Relaxed point defects in NaNbTe2 (R3m)

Each is one defect in a periodic cell, named by the atoms that it adds and removes. Nearby atoms may have rearranged, and its site needn't be the most stable one. Unless it was free, the lattice is the bulk crystal's, which may come from another functional.

One interstitial Te atom (Na12Nb12Te25, charge -3, atomic moments summing to 0.8 μB), loosely relaxed in r2SCAN+rVV10:
49
Lattice="-7.5949 2.1925 -8.0302 -1.8987 -7.6737 -8.0302 -9.4937 1.0962 8.0302" pbc="T T T"
Na -9.402 -5.424 -12.042
Te -3.921 -6.805 -9.886
Te -13.379 -3.273 -9.862
Te -9.617 -3.293 -9.735
Nb -11.589 -4.41 -8.029
Nb -15.238 -4.305 -8.037
Nb -7.486 -4.057 -8.009
Te -4.704 -3.871 -8.026
Nb -5.994 -1.357 -8.043
Nb -13.29 -1.129 -8.008
Nb -9.447 -1.07 -8.001
Nb -7.765 1.906 -8.049
Te -17.256 -3.232 -6.378
Te -7.589 -6.466 -6.306
Te -9.63 -3.321 -6.303
Te -3.849 -6.812 -6.18
Te -13.389 -3.288 -6.205
Te -11.389 -0.107 -6.189
Te -7.567 -0.044 -6.156
Te -6.17 -3.089 -5.56
Na -17.382 -0.973 -4.294
Na -15.272 -4.504 -4.16
Na -3.837 -4.427 -4.245
Na -9.34 -1.179 -4.072
Na -11.493 2.13 -4.001
Na -11.555 -4.309 -3.918
Na -13.236 -1.111 -3.937
Na -7.937 -4.533 -3.845
Na -5.547 -0.831 -3.829
Te -15.63 -2.108 -2.465
Te -11.173 -2.013 -1.857
Te -17.122 1 -1.898
Te -9.404 1.177 -1.859
Te -3.784 -2.324 -1.789
Te -7.448 -2.119 -1.816
Te -9.687 -5.422 -1.665
Te -13.402 1.058 -1.705
Te -5.692 1.227 -1.628
Nb -11.954 -4.08 -0.043
Nb -9.268 -3.058 0.008
Nb -3.866 -0.214 0.026
Nb -7.662 -0.01 0.037
Nb -11.219 0.211 -0.036
Te -13.415 1.04 1.641
Te -11.275 -1.976 1.714
Te -7.47 -2.133 1.88
Te -9.459 1.183 1.86
Na -11.469 0.007 3.908
Na -7.573 0.025 4.043

Na in place of one Nb atom (Na13Nb11Te24, charge -2, atomic moments summing to 1.6 μB), relaxed in r2SCAN+rVV10:
48
Lattice="-7.5949 2.1925 -8.0302 -1.8987 -7.6737 -8.0302 -9.4937 1.0962 8.0302" pbc="T T T"
Na -9.502 -5.495 -12.243
Te -9.502 -3.372 -9.824
Te -13.201 -3.252 -9.822
Nb -11.397 -4.405 -8.022
Nb -7.569 -4.361 -8.03
Nb -15.044 -4.267 -8.015
Nb -3.921 -4.304 -8.04
Nb -5.736 -1.252 -8.042
Nb -9.509 -1.227 -8.038
Nb -13.284 -1.084 -8.013
Te -11.36 0.033 -6.291
Te -7.658 -6.544 -6.243
Te -3.897 -6.519 -6.238
Te -9.501 -3.35 -6.244
Te -13.194 -3.25 -6.203
Te -5.703 -3.297 -6.19
Te -16.96 -3.189 -6.212
Te -7.606 -0.124 -6.236
Na -15.19 -4.374 -4.081
Na -17.079 -1.091 -4.075
Na -7.548 -4.351 -4.026
Na -3.756 -4.386 -4.043
Na -13.251 -1.054 -4.011
Na -9.476 -1.142 -4.036
Na -5.68 -1.068 -4.042
Na -11.423 2.229 -4.042
Na -11.378 -4.454 -3.919
Te -15.204 -2.211 -1.859
Te -13.421 -5.424 -1.838
Te -9.319 -5.366 -1.837
Te -7.535 -2.126 -1.776
Te -17.114 0.957 -1.842
Te -9.524 1.088 -1.789
Te -5.77 1.128 -1.793
Te -11.385 -2.201 -1.745
Te -3.785 -2.173 -1.739
Te -13.321 1.133 -1.726
Na -11.352 -6.545 -0.049
Nb -9.384 -3.167 0.017
Nb -11.409 0.009 0.006
Nb -7.63 0.031 0.008
Nb -3.911 0.079 -0.005
Te -11.406 -2.2 1.744
Te -13.338 1.119 1.72
Te -7.537 -2.115 1.81
Te -9.525 1.092 1.791
Na -11.402 0.015 4.021
Na -7.655 0.041 4.102

Na in place of one Nb atom (Na13Nb11Te24, charge -4), relaxed in r2SCAN+rVV10:
48
Lattice="-7.5949 2.1925 -8.0302 -1.8987 -7.6737 -8.0302 -9.4937 1.0962 8.0302" pbc="T T T"
Na -9.492 -5.489 -12.239
Te -9.497 -3.371 -9.818
Te -13.206 -3.28 -9.813
Nb -11.389 -4.424 -8.021
Nb -7.546 -4.362 -8.033
Nb -15.044 -4.318 -8.014
Nb -3.948 -4.332 -8.041
Nb -9.52 -1.217 -8.038
Nb -5.718 -1.239 -8.038
Nb -13.293 -1.101 -8.012
Te -7.638 -6.56 -6.253
Te -9.493 -3.352 -6.254
Te -11.366 0.003 -6.286
Te -3.895 -6.54 -6.227
Te -13.199 -3.276 -6.207
Te -5.7 -3.29 -6.183
Te -16.965 -3.212 -6.232
Te -7.607 -0.108 -6.228
Na -15.192 -4.376 -4.089
Na -17.083 -1.112 -4.091
Na -11.427 2.221 -4.054
Na -7.543 -4.374 -4.023
Na -3.771 -4.412 -4.045
Na -9.471 -1.165 -4.049
Na -13.242 -1.08 -4.017
Na -5.689 -1.076 -4.044
Na -11.371 -4.462 -3.92
Te -13.417 -5.445 -1.862
Te -15.197 -2.196 -1.866
Te -17.114 0.952 -1.86
Te -9.319 -5.387 -1.826
Te -7.54 -2.135 -1.781
Te -9.516 1.079 -1.809
Te -5.756 1.116 -1.794
Te -11.386 -2.224 -1.733
Te -3.794 -2.208 -1.749
Te -13.306 1.108 -1.737
Na -11.37 -6.572 -0.06
Nb -9.37 -3.197 0.02
Nb -11.389 0.005 0.003
Nb -7.636 0.032 0.006
Nb -3.914 0.027 -0.011
Te -11.412 -2.219 1.733
Te -13.321 1.091 1.732
Te -7.539 -2.119 1.817
Te -9.52 1.081 1.804
Na -11.395 -0.012 4.025
Na -7.646 0.037 4.107

Na in place of one Nb atom (Na13Nb11Te24, charge -1, atomic moments summing to 2.4 μB), relaxed in r2SCAN+rVV10:
48
Lattice="-7.5949 2.1925 -8.0302 -1.8987 -7.6737 -8.0302 -9.4937 1.0962 8.0302" pbc="T T T"
Na -9.504 -5.486 -12.237
Te -9.511 -3.362 -9.828
Te -13.204 -3.254 -9.815
Nb -11.39 -4.406 -8.022
Nb -7.602 -4.37 -8.031
Nb -15.054 -4.284 -8.018
Nb -3.905 -4.343 -8.041
Nb -9.507 -1.221 -8.037
Nb -5.731 -1.188 -8.04
Te -11.365 0.026 -6.295
Te -7.656 -6.543 -6.238
Te -3.909 -6.521 -6.227
Te -13.199 -3.251 -6.215
Te -9.51 -3.344 -6.239
Te -5.711 -3.284 -6.234
Te -16.954 -3.196 -6.217
Te -7.617 -0.113 -6.229
Na -15.188 -4.359 -4.073
Na -17.073 -1.098 -4.068
Na -5.679 -1.065 -4.051
Na -3.766 -4.38 -4.05
Na -7.545 -4.347 -4.033
Na -13.243 -1.073 -4.004
Na -9.481 -1.135 -4.036
Na -11.422 2.224 -4.038
Na -11.385 -4.451 -3.925
Te -13.433 -5.43 -1.851
Te -9.32 -5.367 -1.831
Te -15.208 -2.196 -1.813
Te -7.531 -2.118 -1.787
Te -17.125 0.963 -1.846
Te -9.52 1.088 -1.789
Te -5.769 1.129 -1.798
Te -11.371 -2.211 -1.732
Te -3.789 -2.18 -1.74
Te -13.305 1.125 -1.736
Na -11.363 -6.549 -0.049
Nb -5.702 -3.27 0.015
Nb -9.347 -3.195 0.017
Nb -11.4 0.01 0.007
Nb -7.627 0.037 0.009
Nb -3.92 0.074 -0.005
Te -11.394 -2.21 1.734
Te -13.321 1.119 1.729
Te -7.528 -2.11 1.822
Te -9.52 1.092 1.793
Na -11.399 0.004 4.017
Na -7.655 0.044 4.106

Na in place of one Nb atom (Na13Nb11Te24, charge -3, atomic moments summing to 0.8 μB), loosely relaxed in r2SCAN+rVV10:
48
Lattice="-7.5949 2.1925 -8.0302 -1.8987 -7.6737 -8.0302 -9.4937 1.0962 8.0302" pbc="T T T"
Na -9.497 -5.502 -12.248
Te -9.495 -3.393 -9.824
Te -13.192 -3.271 -9.811
Nb -11.383 -4.435 -8.021
Nb -7.55 -4.37 -8.032
Nb -15.041 -4.295 -8.013
Nb -3.931 -4.326 -8.041
Nb -5.732 -1.271 -8.043
Nb -9.528 -1.245 -8.04
Nb -13.277 -1.088 -8.014
Te -7.604 -0.123 -6.255
Te -11.357 0.016 -6.28
Te -7.653 -6.559 -6.246
Te -3.897 -6.529 -6.22
Te -9.492 -3.369 -6.247
Te -13.188 -3.265 -6.211
Te -5.699 -3.312 -6.185
Te -16.966 -3.193 -6.221
Na -15.194 -4.385 -4.096
Na -17.081 -1.096 -4.075
Na -7.541 -4.376 -4.021
Na -3.753 -4.402 -4.041
Na -9.468 -1.166 -4.05
Na -13.238 -1.076 -4.014
Na -5.69 -1.079 -4.047
Na -11.427 2.223 -4.046
Na -11.373 -4.462 -3.924
Te -13.42 -5.433 -1.867
Te -15.195 -2.224 -1.867
Te -9.32 -5.374 -1.833
Te -3.785 -2.192 -1.754
Te -7.532 -2.14 -1.78
Te -17.113 0.957 -1.829
Te -9.517 1.072 -1.802
Te -5.771 1.118 -1.799
Te -11.384 -2.222 -1.736
Te -13.322 1.112 -1.732
Na -11.375 -6.541 -0.054
Nb -9.372 -3.184 0.016
Nb -11.402 0.004 0.001
Nb -7.637 0.017 0.007
Nb -3.925 0.049 -0.01
Te -11.405 -2.217 1.732
Te -13.336 1.09 1.724
Te -7.532 -2.128 1.813
Te -9.522 1.073 1.798
Na -11.395 -0.01 4.024
Na -7.653 0.033 4.108

Na in place of one Nb atom (Na13Nb11Te24, charge +1, atomic moments summing to 0.8 μB), relaxed in r2SCAN+rVV10:
48
Lattice="-7.5949 2.1925 -8.0302 -1.8987 -7.6737 -8.0302 -9.4937 1.0962 8.0302" pbc="T T T"
Na -9.516 -5.519 -12.252
Te -9.516 -3.399 -9.842
Te -13.197 -3.246 -9.831
Nb -11.406 -4.393 -8.025
Nb -7.614 -4.381 -8.031
Nb -15.03 -4.262 -8.017
Nb -3.863 -4.342 -8.045
Nb -9.508 -1.281 -8.043
Nb -5.734 -1.228 -8.05
Nb -13.275 -1.092 -8.012
Te -3.916 -6.531 -6.254
Te -11.337 0.026 -6.302
Te -7.666 -6.554 -6.238
Te -9.52 -3.374 -6.23
Te -5.701 -3.315 -6.249
Te -16.937 -3.21 -6.242
Te -13.188 -3.248 -6.198
Te -7.62 -0.173 -6.247
Na -15.194 -4.388 -4.076
Na -3.754 -4.388 -4.051
Na -17.076 -1.123 -4.075
Na -7.546 -4.358 -4.035
Na -13.241 -1.063 -3.995
Na -9.476 -1.147 -4.022
Na -5.669 -1.084 -4.045
Na -11.416 2.212 -4.029
Na -11.385 -4.474 -3.925
Te -13.445 -5.437 -1.832
Te -9.302 -5.383 -1.81
Te -15.204 -2.232 -1.809
Te -11.37 -2.21 -1.752
Te -7.521 -2.144 -1.781
Te -17.126 0.909 -1.84
Te -9.515 1.078 -1.776
Te -5.783 1.12 -1.8
Te -3.767 -2.181 -1.734
Te -13.316 1.132 -1.727
Nb -9.375 -3.19 0.012
Nb -11.413 -0.008 0.002
Nb -7.61 0.006 0.009
Nb -3.931 0.084 -0.009
Te -11.393 -2.208 1.745
Te -13.331 1.116 1.714
Te -7.525 -2.136 1.815
Te -9.521 1.082 1.774
Na -11.39 0.002 4.014
Na -7.658 0.026 4.095
Na -9.466 1.097 7.973

Na in place of one Te atom (Na13Nb12Te23, charge +1), relaxed in r2SCAN+rVV10:
48
Lattice="-7.5949 2.1925 -8.0302 -1.8987 -7.6737 -8.0302 -9.4937 1.0962 8.0302" pbc="T T T"
Nb -9.47 -5.454 -15.945
Na -9.486 -5.472 -12.008
Te -13.379 -3.297 -9.804
Te -9.493 -3.265 -9.775
Nb -11.428 -4.368 -8.034
Nb -7.607 -4.379 -8.014
Nb -9.463 -1.067 -8.007
Nb -15.243 -4.361 -7.944
Te -7.609 -6.575 -6.251
Te -13.323 -3.278 -6.262
Te -9.504 -3.288 -6.256
Te -5.643 -3.251 -6.305
Te -11.41 -0.005 -6.274
Te -3.792 -6.569 -6.206
Te -17.088 -3.298 -6.188
Te -7.591 0.017 -6.2
Na -7.383 -4.265 -4.18
Na -11.571 -4.281 -4.143
Na -15.2 -4.383 -3.972
Na -3.776 -4.373 -3.999
Na -17.095 -1.119 -3.975
Na -13.28 -1.094 -3.994
Na -9.507 -1.086 -4.03
Na -5.685 -1.086 -3.992
Na -11.387 2.169 -4.028
Na -9.485 -5.544 -2.22
Te -13.195 -5.487 -1.752
Te -11.35 -2.254 -1.768
Te -7.652 -2.278 -1.779
Te -9.487 1.096 -1.763
Te -17.049 1.192 -1.759
Te -13.329 1.167 -1.767
Te -15.168 -2.172 -1.728
Te -3.793 -2.189 -1.74
Te -5.678 1.091 -1.746
Nb -13.239 -3.308 0.013
Nb -5.746 -3.31 -0.012
Nb -11.406 0.008 -0.009
Nb -7.597 -0.029 0
Nb -3.775 0.025 0.021
Nb -15.198 0.081 0.014
Nb -9.511 -3.383 0.062
Te -11.358 -2.183 1.779
Te -7.621 -2.246 1.752
Te -13.269 1.109 1.798
Te -9.483 1.1 1.751
Na -7.606 -0.245 3.861
Na -11.39 -0.008 4.014

Na in place of one Te atom (Na13Nb12Te23, charge -1), relaxed in r2SCAN+rVV10:
48
Lattice="-7.5949 2.1925 -8.0302 -1.8987 -7.6737 -8.0302 -9.4937 1.0962 8.0302" pbc="T T T"
Na -9.452 -5.49 -12.058
Te -13.448 -3.283 -9.792
Te -9.506 -3.289 -9.798
Nb -15.399 -4.467 -8.025
Nb -11.441 -4.368 -8.042
Nb -7.609 -4.382 -8.029
Nb -9.467 -1.106 -8.017
Te -7.581 -6.564 -6.263
Te -3.727 -6.601 -6.266
Te -13.417 -3.282 -6.332
Te -9.52 -3.309 -6.256
Te -5.649 -3.289 -6.299
Te -11.387 -0.005 -6.271
Te -17.092 -3.228 -6.247
Te -7.574 -0.032 -6.224
Na -11.663 -4.259 -4.198
Na -7.404 -4.286 -4.162
Na -15.212 -4.399 -4.009
Na -3.806 -4.431 -4.006
Na -17.077 -1.105 -4.021
Na -13.281 -1.104 -4.034
Na -9.504 -1.087 -4.039
Na -5.666 -1.117 -4.001
Na -11.363 2.196 -4.046
Na -9.561 -5.156 -2.101
Te -15.159 -2.217 -1.755
Te -11.333 -2.232 -1.774
Te -7.64 -2.22 -1.781
Te -3.78 -2.202 -1.757
Te -17.036 1.094 -1.788
Te -13.318 1.086 -1.809
Te -9.491 1.107 -1.771
Te -5.664 1.089 -1.763
Te -13.136 -5.503 -1.748
Nb -13.229 -3.283 0.01
Nb -5.74 -3.231 0
Nb -15.182 0.01 0.001
Nb -11.406 0.004 -0.001
Nb -7.586 0.006 0.002
Nb -3.767 0.001 0.009
Nb -9.475 -3.165 0.142
Nb -16.945 3.193 0.051
Te -11.412 -2.139 1.839
Te -7.557 -2.129 1.826
Te -13.286 1.101 1.786
Te -9.487 1.12 1.758
Na -7.583 -0.067 3.999
Na -11.384 0.018 4.031

Na in place of one Te atom (Na13Nb12Te23, charge -3), relaxed in r2SCAN+rVV10:
48
Lattice="-7.5949 2.1925 -8.0302 -1.8987 -7.6737 -8.0302 -9.4937 1.0962 8.0302" pbc="T T T"
Na -9.469 -5.491 -12.066
Te -13.356 -3.259 -9.838
Te -9.497 -3.285 -9.798
Nb -3.792 -4.457 -8.03
Nb -11.445 -4.386 -8.035
Nb -7.585 -4.374 -8.033
Nb -13.358 -1.146 -8.001
Nb -9.412 -1.069 -8.032
Nb -5.793 -1.089 -8.028
Nb -15.132 -4.245 -7.923
Nb -7.691 2.041 -7.919
Te -7.6 -6.57 -6.29
Te -17.142 -3.286 -6.302
Te -9.506 -3.29 -6.282
Te -5.662 -3.286 -6.277
Te -11.387 0.004 -6.283
Te -3.806 -6.578 -6.184
Te -13.254 -3.261 -6.168
Te -7.609 -0.074 -6.157
Na -11.459 -4.353 -4.109
Na -7.517 -4.335 -4.138
Na -17.093 -1.131 -4.052
Na -15.215 -4.384 -4.05
Na -3.782 -4.373 -4.008
Na -9.525 -1.133 -4.022
Na -5.655 -1.126 -4.002
Na -11.417 2.181 -4.028
Na -13.218 -1.038 -3.945
Na -9.587 -5.484 -1.969
Te -13.193 -5.52 -1.796
Te -15.153 -2.197 -1.78
Te -7.582 -2.236 -1.821
Te -17.062 1.135 -1.83
Te -9.495 1.092 -1.795
Te -5.674 1.093 -1.766
Te -11.317 -2.262 -1.739
Te -3.801 -2.196 -1.716
Te -13.366 1.222 -1.725
Nb -11.401 0.028 -0.007
Nb -7.602 -0.022 -0.006
Nb -3.75 0.054 0.014
Nb -9.352 -3.239 0.085
Te -11.387 -2.186 1.768
Te -7.548 -2.161 1.848
Te -13.331 1.119 1.765
Te -9.501 1.092 1.751
Na -7.612 -0.047 3.928
Na -11.421 -0.012 3.969

Na in place of one Te atom (Na13Nb12Te23, charge -2, atomic moments summing to 1 μB), relaxed in r2SCAN+rVV10:
48
Lattice="-7.5949 2.1925 -8.0302 -1.8987 -7.6737 -8.0302 -9.4937 1.0962 8.0302" pbc="T T T"
Na -9.468 -5.48 -12.092
Te -13.348 -3.266 -9.822
Te -9.49 -3.287 -9.807
Nb -15.109 -4.432 -7.958
Nb -11.42 -4.371 -8.038
Nb -7.605 -4.39 -8.033
Nb -9.448 -1.088 -8.031
Nb -5.711 -1.087 -8.028
Nb -7.723 2.095 -7.924
Te -17.101 -3.296 -6.366
Te -7.574 -6.58 -6.277
Te -9.498 -3.286 -6.282
Te -5.683 -3.289 -6.279
Te -11.378 0.01 -6.276
Te -3.834 -6.543 -6.191
Te -13.271 -3.256 -6.222
Te -7.589 -0.068 -6.186
Na -15.224 -4.379 -4.061
Na -11.464 -4.348 -4.133
Na -7.521 -4.349 -4.12
Na -17.086 -1.147 -4.06
Na -3.801 -4.372 -3.995
Na -13.24 -1.079 -3.981
Na -9.505 -1.117 -4.024
Na -5.682 -1.136 -3.989
Na -11.397 2.182 -4.02
Na -9.57 -5.432 -1.918
Te -13.21 -5.46 -1.785
Te -11.337 -2.262 -1.774
Te -7.634 -2.253 -1.776
Te -15.175 -2.202 -1.765
Te -17.043 1.126 -1.799
Te -13.324 1.138 -1.79
Te -9.485 1.086 -1.77
Te -5.682 1.086 -1.775
Te -3.785 -2.193 -1.741
Nb -13.265 -3.277 0.013
Nb -5.731 -3.273 0.013
Nb -11.428 -0.014 -0.017
Nb -7.583 -0.02 0.008
Nb -3.761 0.032 -0.008
Nb -9.482 -3.159 0.134
Te -9.509 1.085 1.738
Te -7.548 -2.163 1.842
Te -11.422 -2.144 1.836
Te -13.293 1.059 1.809
Na -7.592 -0.038 3.937
Na -11.384 0.02 4.02

Nb in place of one Na atom (Na11Nb13Te24, charge +2, atomic moments summing to 1.6 μB), loosely relaxed in r2SCAN+rVV10:
48
Lattice="-7.5949 2.1925 -8.0302 -1.8987 -7.6737 -8.0302 -9.4937 1.0962 8.0302" pbc="T T T"
Nb -9.507 -5.499 -12.311
Te -9.496 -3.38 -9.89
Te -13.322 -3.309 -9.794
Nb -11.399 -4.401 -8.065
Nb -7.601 -4.405 -8.054
Nb -15.199 -4.402 -7.979
Nb -3.787 -4.39 -7.985
Nb -13.301 -1.111 -8.033
Nb -9.511 -1.113 -8.035
Nb -5.696 -1.093 -7.979
Nb -7.596 2.184 -7.928
Te -7.615 -6.588 -6.298
Te -13.255 -3.293 -6.264
Te -9.499 -3.318 -6.305
Te -5.716 -3.31 -6.257
Te -11.403 -0.025 -6.275
Te -3.82 -6.587 -6.202
Te -17.08 -3.293 -6.171
Te -7.617 -0.022 -6.195
Na -15.127 -4.41 -4.003
Na -11.38 -4.415 -4.023
Na -7.608 -4.408 -4.037
Na -3.81 -4.371 -4.016
Na -17.067 -1.06 -3.999
Na -13.299 -1.111 -4.025
Na -9.535 -1.147 -4.019
Na -5.674 -1.137 -4.017
Na -11.446 2.158 -4.024
Te -9.426 1.133 -1.874
Te -5.733 1.117 -1.854
Te -7.615 -2.227 -1.762
Te -3.795 -2.211 -1.77
Te -13.267 -5.498 -1.703
Te -9.504 -5.5 -1.692
Te -15.166 -2.19 -1.732
Te -11.389 -2.224 -1.742
Te -17.074 1.105 -1.704
Te -13.302 1.092 -1.733
Nb -9.514 -3.296 0.05
Nb -11.372 -0.001 -0.015
Nb -7.603 0.006 -0.04
Nb -3.813 -0.028 0
Te -9.472 1.098 1.726
Te -11.383 -2.164 1.789
Te -7.576 -2.172 1.758
Te -13.249 1.073 1.785
Na -11.356 0.003 4.03
Na -7.595 -0.003 4.009

Nb in place of one Na atom (Na11Nb13Te24, charge -2, atomic moments summing to 1.7 μB), relaxed in r2SCAN+rVV10:
48
Lattice="-7.5949 2.1925 -8.0302 -1.8987 -7.6737 -8.0302 -9.4937 1.0962 8.0302" pbc="T T T"
Nb -9.509 -5.603 -12.338
Te -9.483 -3.353 -9.821
Te -13.293 -3.308 -9.779
Nb -15.203 -4.408 -8.006
Nb -11.382 -4.372 -8.008
Nb -7.593 -4.353 -7.995
Nb -3.803 -4.391 -8.019
Nb -13.324 -1.109 -8.016
Nb -9.491 -1.137 -8.019
Nb -5.692 -1.115 -8.026
Nb -7.593 2.165 -7.983
Te -7.598 -6.577 -6.265
Te -11.397 -0.012 -6.275
Te -3.811 -6.606 -6.211
Te -17.097 -3.307 -6.176
Te -13.299 -3.3 -6.239
Te -9.492 -3.291 -6.222
Te -5.672 -3.288 -6.228
Te -7.603 -0.055 -6.19
Na -3.754 -4.459 -4.016
Na -15.225 -4.425 -4.02
Na -11.394 -4.392 -4.021
Na -7.567 -4.392 -4.014
Na -17.13 -1.159 -4.013
Na -13.298 -1.111 -4.035
Na -9.488 -1.067 -4.012
Na -5.699 -1.067 -4.005
Na -11.354 2.165 -4.032
Te -9.398 1.173 -1.851
Te -15.188 -2.21 -1.765
Te -11.39 -2.204 -1.769
Te -7.605 -2.2 -1.759
Te -3.804 -2.221 -1.774
Te -17.086 1.086 -1.753
Te -13.281 1.089 -1.779
Te -5.775 1.179 -1.83
Te -13.277 -5.504 -1.749
Te -9.503 -5.493 -1.738
Nb -9.503 -3.286 0.021
Nb -11.359 0.016 -0.025
Nb -7.603 0.003 -0.004
Nb -3.826 -0.008 -0.01
Te -11.392 -2.179 1.769
Te -7.606 -2.188 1.792
Te -13.272 1.069 1.764
Te -9.482 1.099 1.768
Na -11.393 -0.023 4.014
Na -7.585 -0.013 4.006

Nb in place of one Na atom (Na11Nb13Te24, charge +1, atomic moments summing to 2.5 μB), loosely relaxed in r2SCAN+rVV10:
48
Lattice="-7.5949 2.1925 -8.0302 -1.8987 -7.6737 -8.0302 -9.4937 1.0962 8.0302" pbc="T T T"
Nb -9.494 -5.507 -12.138
Te -9.499 -3.373 -9.869
Te -13.318 -3.313 -9.79
Nb -15.212 -4.408 -7.994
Nb -11.403 -4.398 -8.043
Nb -7.598 -4.398 -8.039
Nb -3.788 -4.393 -7.997
Nb -13.303 -1.109 -8.03
Nb -9.504 -1.106 -8.038
Nb -5.693 -1.084 -7.992
Nb -7.601 2.183 -7.997
Te -7.596 -6.592 -6.286
Te -13.285 -3.297 -6.262
Te -9.495 -3.303 -6.289
Te -5.703 -3.301 -6.255
Te -11.398 -0.025 -6.274
Te -3.783 -6.599 -6.203
Te -17.113 -3.314 -6.18
Te -7.61 0.011 -6.197
Na -15.165 -4.396 -4.014
Na -11.387 -4.402 -4.035
Na -7.598 -4.402 -4.038
Na -3.806 -4.391 -4.025
Na -17.077 -1.092 -4.013
Na -13.3 -1.113 -4.031
Na -9.511 -1.125 -4.021
Na -5.688 -1.119 -4.027
Na -11.405 2.166 -4.03
Te -11.392 -2.219 -1.756
Te -7.613 -2.219 -1.76
Te -3.799 -2.213 -1.774
Te -13.293 1.088 -1.753
Te -9.429 1.133 -1.846
Te -5.733 1.113 -1.827
Te -13.277 -5.492 -1.739
Te -9.5 -5.496 -1.728
Te -15.169 -2.19 -1.737
Te -17.073 1.092 -1.738
Nb -9.521 -3.299 0.035
Nb -11.374 0 -0.012
Nb -7.605 0.001 -0.017
Nb -3.795 -0.028 0
Te -9.481 1.094 1.748
Te -11.386 -2.173 1.785
Te -7.59 -2.191 1.765
Te -13.255 1.076 1.784
Na -11.368 -0.009 4.024
Na -7.588 -0.011 3.999

Nb in place of one Na atom (Na11Nb13Te24, charge -1, atomic moments summing to 3.9 μB), loosely relaxed in r2SCAN+rVV10:
48
Lattice="-7.5949 2.1925 -8.0302 -1.8987 -7.6737 -8.0302 -9.4937 1.0962 8.0302" pbc="T T T"
Nb -9.499 -5.482 -15.994
Nb -9.51 -5.484 -12.528
Te -9.488 -3.369 -9.822
Te -13.284 -3.306 -9.78
Nb -15.187 -4.409 -8.019
Nb -11.386 -4.397 -8.01
Nb -7.602 -4.395 -8
Nb -13.299 -1.105 -8.015
Nb -9.512 -1.15 -8.038
Te -11.381 -0.021 -6.267
Te -7.589 -6.591 -6.238
Te -3.854 -6.559 -6.232
Te -17.045 -3.272 -6.208
Te -13.29 -3.3 -6.247
Te -9.492 -3.306 -6.238
Te -5.678 -3.286 -6.248
Te -7.606 -0.058 -6.227
Na -15.231 -4.414 -3.999
Na -11.393 -4.401 -4.016
Na -7.571 -4.394 -4.011
Na -3.759 -4.445 -4.015
Na -17.121 -1.143 -3.997
Na -13.299 -1.115 -4.034
Na -9.476 -1.068 -4.006
Na -5.716 -1.055 -4.012
Na -11.335 2.161 -4.01
Te -15.193 -2.207 -1.757
Te -11.384 -2.19 -1.774
Te -3.806 -2.22 -1.781
Te -13.278 1.085 -1.775
Te -9.439 1.108 -1.783
Te -5.737 1.113 -1.778
Te -13.285 -5.502 -1.742
Te -9.502 -5.499 -1.737
Te -7.595 -2.2 -1.749
Te -17.093 1.103 -1.739
Nb -13.29 -3.28 0.001
Nb -9.509 -3.285 0.012
Nb -15.18 -0.006 0.005
Nb -11.386 0.004 0.006
Nb -7.591 0 0.026
Nb -3.834 -0.023 -0.003
Te -11.393 -2.191 1.776
Te -7.599 -2.202 1.786
Te -13.285 1.083 1.778
Te -9.489 1.088 1.782
Na -11.392 -0.019 4.014
Na -7.596 -0.019 4.014

Nb in place of one Te atom (Na12Nb13Te23, charge -1, atomic moments summing to 1.3 μB), relaxed in r2SCAN+rVV10:
48
Lattice="-7.5949 2.1925 -8.0302 -1.8987 -7.6737 -8.0302 -9.4937 1.0962 8.0302" pbc="T T T"
Na -9.433 -5.562 -12.006
Te -9.496 -3.361 -9.755
Te -13.346 -3.295 -9.743
Nb -7.777 1.922 -8.193
Nb -11.421 -4.382 -7.979
Nb -7.566 -4.4 -7.985
Nb -9.45 -1.159 -8.02
Nb -5.694 -1.156 -8.005
Nb -15.32 -4.303 -7.925
Nb -17.722 -2.948 -6.825
Te -11.347 -0.019 -6.262
Te -7.531 -6.591 -6.229
Te -3.66 -6.623 -6.245
Te -9.484 -3.319 -6.221
Te -5.635 -3.341 -6.221
Te -13.355 -3.221 -6.224
Te -7.559 -0.049 -6.237
Na -15.4 -4.284 -4.212
Na -17.011 -1.268 -4.077
Na -5.569 -1.109 -4.056
Na -11.44 -4.355 -4.044
Na -7.605 -4.401 -3.972
Na -3.747 -4.448 -3.974
Na -9.479 -1.117 -4.022
Na -13.302 -1.025 -4.007
Na -11.36 2.17 -4.005
Te -13.346 -5.47 -1.863
Te -7.434 -2.075 -1.903
Te -17.05 0.867 -1.906
Te -11.428 -2.13 -1.822
Te -9.599 -5.41 -1.653
Te -15.145 -2.246 -1.732
Te -3.73 -2.223 -1.746
Te -9.491 1.104 -1.724
Te -5.626 1.111 -1.742
Te -13.297 1.152 -1.691
Nb -9.366 -3.003 -0.127
Nb -13.248 -3.329 0.018
Nb -5.692 -3.242 0
Nb -11.384 -0.015 0.034
Nb -7.541 0.03 0.01
Nb -3.734 -0.004 0.009
Te -11.315 -2.279 1.8
Te -7.545 -2.147 1.794
Te -13.312 1.116 1.8
Te -9.467 1.092 1.799
Na -11.365 -0.023 3.982
Na -7.574 0.05 4.064
